Relaxed surfaces of LaPt2Co3 (P6/mmm)

Miller indices refer to the conventional cell with roughly a = 5.2 Å, c = 4.1 Å. A slab's termination, or an adsorbate's site, needn't be the most stable one. Unless it was free, the lattice is the bulk crystal's, which may come from another functional.

A (10-10) slab (9 Co, 3 La and 6 Pt atoms, net moment 17.9 μB), relaxed in r2SCAN with the first 6 atoms held:
18
Lattice="4.2498 0 0 0 5.2295 0 0 0 27.7171" pbc="T T F"
Pt 0 0 12.349
Co 2.125 1.307 13.104
Co 2.125 3.922 13.104
Pt 0 2.615 13.859
La 0 0 15.368
Co 2.125 2.615 15.368
Pt 0 2.615 8.107
Co 2.125 1.292 8.524
Co 2.125 3.938 8.524
Pt 0 0 8.886
Co 2.125 0 10.664
La 0 2.615 10.847
Pt 0 2.615 16.843
Co 2.125 1.426 17.709
Co 2.125 3.804 17.709
Pt 0 0 18.366
Co 2.125 0 19.587
La 0 2.615 19.767

A (11-20) slab (24 Co, 8 La and 16 Pt atoms, net moment 47.1 μB), relaxed in r2SCAN:
48
Lattice="8.4995 0 0 0 9.0578 0 0 0 26.0991" pbc="T T F"
Co 2.125 2.119 8.179
Co 2.125 6.939 8.179
Co 2.125 0 9.113
Co 6.375 0 9.1
Pt 4.33 1.456 9.131
Pt 8.419 1.456 9.131
Pt 4.33 7.602 9.131
Pt 8.419 7.602 9.131
La 0.026 4.529 9.178
La 4.224 4.529 9.178
Co 6.375 2.334 10.396
Co 2.125 2.43 10.411
Co 2.125 6.628 10.411
Co 6.375 6.723 10.396
Co 6.375 4.529 11.524
Co 2.125 4.529 11.563
La 4.26 0 11.683
La 8.49 0 11.683
Pt 4.252 3.039 11.806
Pt 8.497 3.039 11.806
Pt 4.252 6.019 11.806
Pt 8.497 6.019 11.806
Co 2.125 2.25 13.04
Co 2.125 6.808 13.04
Co 6.375 2.279 13.059
Co 6.375 6.779 13.059
Pt 0.002 1.49 14.294
Pt 4.247 1.49 14.294
Pt 0.002 7.568 14.294
Pt 4.247 7.568 14.294
La 0.01 4.529 14.417
La 4.24 4.529 14.417
Co 6.375 0 14.536
Co 2.125 0 14.575
Co 6.375 2.099 15.688
Co 2.125 2.195 15.703
Co 2.125 6.863 15.703
Co 6.375 6.959 15.688
La 4.276 0 16.921
La 8.473 0 16.921
Pt 0.08 3.073 16.968
Pt 4.17 3.073 16.968
Co 2.125 4.529 16.999
Co 6.375 4.529 16.986
Pt 0.08 5.985 16.968
Pt 4.17 5.985 16.968
Co 6.375 2.41 17.92
Co 6.375 6.648 17.92

A (11-21) slab (30 Co, 10 La and 20 Pt atoms, net moment 59.2 μB), relaxed in r2SCAN:
60
Lattice="6.7386 0 0 -1.3019 13.4142 0 0 0 26.775" pbc="T T F"
Co -1.07 13.226 8.21
La 4.568 1.899 8.717
Pt 1.893 6.331 8.929
La 4.077 8.549 8.86
Pt -0.638 10.788 8.909
Pt -0.148 4.201 9.005
Pt 1.345 13.06 8.964
Co 1.051 1.852 9.123
Co 4.18 5.222 9.096
Co 0.702 8.635 9.079
Co 3.754 12.066 9.095
Co 2.251 3.959 9.93
Co 1.778 10.697 9.877
Pt 2.713 1.681 11.095
Pt 4.632 3.81 11.143
Co 3.403 6.177 11.104
Co -0.372 9.378 11.09
Pt 4.028 10.496 11.101
La -0.641 12.79 11.139
Co 2.751 12.9 11.135
Co 0.239 2.756 11.154
La -0.004 6.113 11.172
Pt 2.105 8.385 11.164
Co 5.012 1.522 12.25
Co 4.431 8.209 12.256
Co 2.999 0.346 13.405
Pt 0.664 1.472 13.355
La 2.68 3.684 13.388
Co 6.049 3.684 13.388
Pt 4.696 5.895 13.42
Co 2.362 7.021 13.37
Pt 0.024 8.195 13.409
La 2.029 10.391 13.388
Co 5.399 10.391 13.388
Pt 4.034 12.586 13.366
Co 0.348 5.845 14.525
Co -0.372 12.572 14.519
La 5.364 1.254 15.603
Pt 0.728 3.557 15.632
Co 5.121 4.611 15.621
Co 1.307 7.881 15.64
La 4.699 7.991 15.636
Pt 1.954 12.397 15.611
Co 1.957 1.191 15.671
Pt 2.647 5.686 15.68
Pt 0.03 10.285 15.674
Co 4.43 11.403 15.685
Co 3.11 3.408 16.845
Co 2.28 10.084 16.898
Co 1.18 2.145 17.679
Co 4.31 5.515 17.652
Co 0.305 8.716 17.68
Co 3.357 12.146 17.696
Pt 3.468 1.037 17.846
Pt 5.508 3.167 17.77
Pt 2.713 7.721 17.811
Pt 4.696 9.993 17.866
La -0.019 12.233 17.915
La 0.793 5.468 18.058
Co 5.129 7.555 18.565

A (20-21) slab (36 Co, 12 La and 24 Pt atoms, net moment 70.9 μB), relaxed in r2SCAN:
72
Lattice="9.9795 0 0 -2.7404 10.0937 0 0 0 27.6308" pbc="T T F"
La 6.925 10.007 8.011
Pt 3.466 3.648 8.548
Pt 2.189 8.757 8.616
Pt 8.512 2.406 9.044
Co 1.007 2.913 8.968
Co 5.973 2.99 8.985
Co 5.278 5.526 8.984
Co -0.376 8.117 9.021
Co 6.625 0.593 9.059
Pt 7.182 7.321 9.08
Co 4.606 7.903 9.098
La 2.173 5.985 9.593
La 3.563 0.999 9.711
Pt 7.376 4.727 10.184
Pt 5.764 9.705 10.586
Co 0.415 1.396 10.695
Co -0.249 4.048 10.715
Co 4.737 4.028 10.796
Co -0.949 6.491 10.78
Co -1.698 9.056 10.808
Co 3.286 9.028 10.883
Pt 2.225 3.274 11.183
Pt 0.835 8.378 11.221
La 7.212 2.083 11.723
La 5.905 6.91 11.74
Pt 0.948 5.688 12.344
Pt 2.272 0.593 12.491
Co 8.36 5.013 12.749
Co 4.068 2.444 12.806
Co 3.387 4.958 12.751
Co 2.676 7.505 12.829
Co 2.004 10.033 12.832
Co 7.019 9.991 12.777
Pt 5.855 4.287 13.248
Pt 4.493 9.358 13.167
La 0.865 3.006 13.785
La -0.477 7.937 13.846
Pt 4.512 6.656 14.383
Pt 5.875 1.585 14.464
Co 8.364 0.91 14.799
Co 7.691 3.438 14.801
Co 6.299 8.499 14.825
Co 3.349 0.952 14.854
Co 2.008 5.93 14.882
Co 6.98 5.985 14.879
Pt 0.857 0.256 15.139
Pt -0.56 5.255 15.287
La 4.462 4.033 15.89
La 3.155 8.86 15.908
Pt -0.447 2.565 16.41
Pt -1.837 7.669 16.448
Co 7.082 1.915 16.747
Co 2.086 1.887 16.823
Co 5.63 6.915 16.835
Co 1.337 4.452 16.85
Co 0.637 6.895 16.916
Co -0.027 9.547 16.935
Pt 4.604 1.238 17.045
Pt 2.992 6.216 17.446
La 6.805 9.944 17.919
La 8.195 4.958 18.038
Co 5.761 3.04 18.533
Co 6.483 0.257 18.572
Co 0.764 2.826 18.61
Pt 3.185 3.622 18.551
Co 5.09 5.417 18.647
Co 4.395 7.953 18.646
Pt 1.855 8.537 18.587
Co -0.619 8.031 18.663
Pt 8.179 2.186 19.015
Pt 6.902 7.295 19.083
La 3.442 0.936 19.62

A (30-31) slab (48 Co, 16 La and 32 Pt atoms, net moment 93.7 μB), relaxed in r2SCAN:
96
Lattice="10.4591 0 0 2.6148 13.5298 0 0 0 27.0204" pbc="T T F"
Co 2.646 1.642 8.011
La 10.437 3.824 8.531
La 5.317 3.825 8.562
Pt 5.248 12.774 8.633
Pt 10.477 12.807 8.647
Pt 2.605 8.306 8.678
Pt 7.843 8.268 8.704
Co 4.016 10.531 8.786
Co 6.493 10.521 8.816
Co 9.214 10.532 8.819
Co 11.709 10.547 8.791
Co 2.615 5.919 9.543
Co 7.847 5.85 9.535
Pt 2.635 12.522 9.506
Pt 7.868 12.546 9.452
Pt 2.636 3.465 9.682
Co 1.255 1.143 9.837
Co 4.029 1.144 9.837
Co 9.174 1.137 9.797
Co 6.56 1.15 9.803
Pt 7.89 3.372 9.813
La 5.224 7.866 9.901
La 10.45 7.87 9.89
Co 2.629 9.995 10.656
Co 7.861 9.958 10.711
Pt 5.244 2.892 11.283
Pt 10.503 2.899 11.255
La 5.266 11.94 11.326
La 10.456 11.998 11.306
Co 1.293 5.154 11.424
Co 3.935 5.153 11.418
Co 6.447 5.15 11.392
Co 9.246 5.154 11.416
Pt 7.823 7.383 11.532
Pt 2.597 7.493 11.543
Co 5.231 0.41 11.994
Co 10.485 0.404 11.987
La 2.636 2.54 12.713
La 7.886 2.521 12.722
Pt 10.435 7.038 12.787
Pt 5.204 7.054 12.787
Co 6.55 9.248 12.822
Co 9.103 9.244 12.781
Co 11.734 9.239 12.843
Co 3.941 9.255 12.847
Pt 2.611 11.478 12.799
Pt 7.865 11.51 12.854
Co 5.198 4.498 13.505
Co 10.491 4.484 13.516
Pt 5.254 1.943 14.234
Pt 10.485 1.928 14.233
Pt 5.233 11.034 14.221
Pt 10.439 11.002 14.166
Co 3.903 13.257 14.174
Co 6.57 13.273 14.178
Co 9.2 13.268 14.239
Co 11.753 13.264 14.198
La 2.593 6.442 14.307
La 7.803 6.461 14.299
Co 5.204 8.578 15.033
Co 10.457 8.572 15.026
Pt 2.633 1.489 15.478
Pt 7.865 1.598 15.488
Co 1.295 3.829 15.603
Co 3.937 3.828 15.596
Co 6.442 3.828 15.605
Co 9.242 3.832 15.628
Pt 10.444 6.09 15.737
La 7.847 10.514 15.714
La 2.578 10.571 15.695
Pt 5.186 6.083 15.765
Co 10.443 12.554 16.31
Co 5.215 12.517 16.364
La 5.239 1.112 17.13
La 10.464 1.115 17.119
Pt 7.799 5.61 17.207
Co 3.974 7.839 17.183
Co 6.515 7.845 17.224
Co 9.129 7.832 17.217
Co 11.66 7.837 17.183
Pt 2.594 5.517 17.339
Co 2.615 3.062 17.477
Co 7.841 3.132 17.485
Pt 5.209 9.989 17.514
Pt 10.436 9.966 17.568
Co 3.828 11.981 18.235
Co 6.595 11.965 18.229
Co 9.089 11.98 18.201
Co 11.811 11.991 18.205
Pt 2.624 0.676 18.342
Pt 7.846 0.714 18.316
Pt 2.596 9.738 18.388
Pt 7.826 9.705 18.373
La 5.252 5.158 18.49
La 10.372 5.157 18.458
Co 2.584 7.339 19.009

A (21-31) slab (42 Co, 14 La and 28 Pt atoms, net moment 82.8 μB), relaxed in r2SCAN:
84
Lattice="10.0052 0 0 4.5899 12.6715 0 0 0 26.7546" pbc="T T F"
Co 13.59 10.95 8.034
Pt 8.448 0.688 8.187
Pt 10.765 6.927 8.253
La 8.062 5.765 8.583
La 10.41 12.105 8.562
Co 6.944 2.623 8.793
Co 3.058 5.794 8.839
Co 9.246 8.893 8.816
Co 5.486 12.137 8.856
Pt 5.34 4.548 9.032
Pt 7.701 10.875 9.077
Pt 5.062 9.618 9.526
Co 2.85 0.795 9.639
Pt 2.779 3.397 9.635
Co 5.102 7.078 9.573
Co 4.939 2.158 10.07
La 10.052 2.321 10.053
Co 7.237 8.495 10.084
La 12.295 8.608 10.1
Co 11.186 5.435 10.244
Co 13.431 11.74 10.215
Pt 7.247 1.048 10.783
Pt 9.528 7.347 10.846
Co 7.136 3.687 10.889
Co 9.425 9.999 10.911
Pt 6.872 6.219 11.229
Pt 9.194 12.522 11.234
La 4.101 4.976 11.711
La 6.358 11.333 11.688
Co 11.421 11.32 11.744
Co 2.879 1.839 11.759
Co 9.078 5 11.789
Co 5.189 8.185 11.775
Pt 11.318 3.851 12.36
Pt 13.625 10.157 12.374
Co 8.886 0.091 12.539
Co 11.164 6.442 12.63
Pt 8.667 2.654 12.81
Pt 10.943 9.004 12.854
Co 0.904 1.48 13.355
La 5.932 1.461 13.368
Co 7.053 4.653 13.377
Co 3.196 7.826 13.4
La 8.173 7.845 13.387
Co 9.348 10.989 13.377
Pt 3.162 0.302 13.901
Pt 5.438 6.652 13.945
Co 2.942 2.864 14.125
Co 5.219 9.215 14.216
Pt 2.787 5.455 14.395
Pt 5.07 11.821 14.381
Co 8.916 1.121 14.98
Co 5.027 4.306 14.965
La 10.004 4.33 15.043
Co 11.226 7.467 14.996
Co 7.274 10.658 15.011
La 12.337 10.644 15.066
Pt 7.233 3.087 15.526
Pt 9.502 9.456 15.521
Co 9.271 11.979 15.844
Pt 4.577 1.959 15.909
Co 6.969 5.619 15.866
Pt 6.859 8.258 15.972
Co 2.92 3.871 16.51
Co 5.264 10.238 16.54
La 1.81 0.698 16.654
Co 6.868 0.811 16.671
La 4.054 6.985 16.702
Co 9.167 7.148 16.684
Pt 11.326 5.909 17.12
Co 11.255 8.511 17.115
Co 9.003 2.228 17.181
Pt 13.634 12.359 17.229
Pt 8.765 4.758 17.722
Pt 10.994 11.102 17.678
Co 4.859 0.413 17.939
Co 11.048 3.512 17.916
Co 13.209 9.84 17.899
Co 7.161 6.683 17.962
La 6.044 3.541 18.171
La 8.286 9.872 18.193
Pt 3.34 2.379 18.502
Pt 5.657 8.618 18.568
Co 5.105 11.027 18.72

A (21-30) slab (42 Co, 14 La and 28 Pt atoms, net moment 83 μB), relaxed in r2SCAN:
84
Lattice="8.4995 0 0 0 13.8361 0 0 0 27.6224" pbc="T T F"
La 8.437 4.815 7.981
Co 2.118 12.162 8.113
Pt 8.495 2.003 8.606
Co 6.353 0.602 8.692
Pt 4.228 2.008 8.659
Co 2.12 0.594 8.754
Co 6.331 7.347 8.9
Co 2.18 7.356 8.913
Pt 4.297 13.026 8.945
Pt 8.422 13.043 8.915
La 8.46 10.068 9.334
La 4.168 10.01 9.477
Co 2.112 3.049 9.601
Co 6.369 3.036 9.601
Pt 0.008 7.023 9.907
Pt 4.263 6.893 10.063
Co 6.358 12.483 10.316
Co 2.144 5.45 10.368
Co 6.384 5.44 10.402
Co 2.088 12.319 10.391
Pt 4.258 4.06 10.518
Pt 0.011 4.053 10.749
Co 2.142 7.997 11.204
Co 6.384 7.978 11.201
La 4.212 1.007 11.29
La 8.469 1.008 11.316
Pt 4.283 11.83 11.806
Pt 8.454 11.832 11.755
Co 2.159 10.388 11.975
Co 2.175 3.542 12.131
Pt 0.021 8.988 12.12
Co 6.377 10.364 12.052
Co 6.346 3.545 12.157
Pt 4.275 8.886 12.306
Co 2.142 12.82 12.9
La 4.346 5.997 13.019
La 0.05 6.074 12.96
Co 6.382 12.8 12.968
Pt 4.25 3.037 13.541
Pt 0.005 3.081 13.52
Co 2.119 1.466 13.81
Co 6.369 1.499 13.813
Co 2.161 8.405 13.797
Co 6.411 8.396 13.825
Pt 4.254 13.72 14.103
Pt 0 13.764 14.082
La 0.096 10.804 14.604
Co 2.132 4.001 14.655
Co 6.392 3.981 14.723
La 4.3 10.727 14.662
Pt 0.026 7.915 15.316
Pt 4.271 7.813 15.502
Co 2.096 13.256 15.465
Co 6.425 13.259 15.491
Co 2.127 6.437 15.571
Co 6.409 6.413 15.647
Pt 0.033 4.971 15.817
Pt 4.204 4.969 15.867
La 4.219 1.957 16.306
La 8.462 1.958 16.332
Co 2.135 8.823 16.421
Co 6.392 8.804 16.419
Pt 4.261 12.748 16.874
Pt 0.008 12.741 17.105
Co 6.337 4.482 17.232
Co 2.134 11.36 17.22
Co 2.108 4.318 17.306
Co 6.394 11.351 17.254
Pt 0.013 9.908 17.559
Pt 4.258 9.778 17.715
Co 2.119 13.765 18.022
Co 6.361 13.752 18.021
La 8.418 6.791 18.145
La 4.21 6.733 18.288
Pt 0.048 3.775 18.677
Pt 4.172 3.758 18.708
Co 6.43 9.445 18.71
Co 2.081 9.453 18.722
Co 2.104 2.362 18.93
Co 6.37 2.371 18.869
Pt 4.245 0.961 19.017
Pt 8.478 0.957 18.963
Co 6.368 4.639 19.509
La 4.187 11.985 19.641

A (10-11) slab (12 Co, 4 La and 8 Pt atoms, net moment 23.5 μB), relaxed in r2SCAN with the first 10 atoms held:
24
Lattice="5.2295 0 0 2.6148 6.2106 0 0 0 27.5196" pbc="T T F"
Pt 5.23 0.706 11.436
Co 1.307 2.711 12.469
Co 3.922 2.711 12.469
La 5.23 5.816 12.469
Pt 2.615 4.715 13.502
Co 5.23 1.059 14.018
Pt 5.23 3.614 14.535
La 2.615 2.513 15.568
Co 3.922 5.619 15.568
Co 6.537 5.619 15.568
Co 2.615 1.057 8.064
Pt 2.615 3.836 8.416
La 5.23 2.895 9.211
Co 3.852 5.906 9.382
Co 6.607 5.906 9.382
Pt 2.615 1.735 10.434
Co 2.615 4.285 10.923
Pt 5.23 1.307 16.651
Co 5.23 4.074 17.064
Pt 2.615 0.384 17.76
Co 1.399 2.58 18.372
Co 3.831 2.58 18.372
La 2.615 5.523 18.872
Pt 5.23 4.277 19.579
